Relaxed crystal structures

CoAl (P213), relaxed in r2SCAN:
{"group": "P2_13", "cell": {"a": 4.581}, "sites": [["Co", "4a", 0.1431, 0.1431, 0.1431], ["Al", "4a", 0.8449, 0.8449, 0.8449]]}

CoAl (P213), no spin, relaxed in r2SCAN:
{"group": "P2_13", "cell": {"a": 4.548}, "sites": [["Co", "4a", 0.143, 0.143, 0.143], ["Al", "4a", 0.8439, 0.8439, 0.8439]]}

CoAl (Imma), relaxed in r2SCAN:
{"group": "Imma", "cell": {"a": 2.966, "b": 3.948, "c": 8.252}, "sites": [["Co", "4e", 0, 0.25, 0.1338], ["Al", "4e", 0, 0.25, 0.6112]]}

CoAl (Imma), no spin, relaxed in r2SCAN:
{"group": "Imma", "cell": {"a": 2.805, "b": 3.933, "c": 8.408}, "sites": [["Co", "4e", 0, 0.25, 0.125], ["Al", "4e", 0, 0.25, 0.6134]]}
